Relaxed surfaces of SSrY2Si2Sc2 (P4/mmm)

Miller indices refer to the conventional cell with roughly a = 4.2 Å, c = 11.0 Å. A slab's termination, or an adsorbate's site, needn't be the most stable one. Unless it was free, the lattice is the bulk crystal's, which may come from another functional.

A (001) slab with SSr beyond the crystal's formula (S2Sc2Si2Sr2Y2, net moment 1.5 μB), relaxed in r2SCAN:
10
Lattice="4.2293 0 0 0 4.2293 0 0 0 26.2286" pbc="T T F"
S 0 0 7.68
Sr 2.115 2.115 7.82
Y 0 0 10.439
Si 2.115 2.115 11.113
Sc 2.115 0 13.114
Sc 0 2.115 13.114
Si 2.115 2.115 15.116
Y 0 0 15.79
Sr 2.115 2.115 18.408
S 0 0 18.549

A (001) slab with Sr2 beyond the crystal's formula (S2Sc4Si4Sr4Y4, net moment 3.9 μB), relaxed in r2SCAN:
18
Lattice="4.2293 0 0 0 8.4587 0 0 0 26.2286" pbc="T T F"
S 0 0 7.663
Sr 2.115 2.096 7.832
Sr 2.115 6.363 7.832
Y 0 0 10.421
Y 0 4.229 10.427
Si 2.115 2.092 11.138
Si 2.115 6.367 11.138
Sc 2.115 0 13.147
Sc 0 2.115 13.114
Sc 2.115 4.229 13.081
Sc 0 6.344 13.114
Si 2.115 2.137 15.091
Si 2.115 6.321 15.091
Y 0 0 15.801
Y 0 4.229 15.808
Sr 2.115 2.133 18.397
Sr 2.115 6.325 18.397
S 0 4.229 18.565
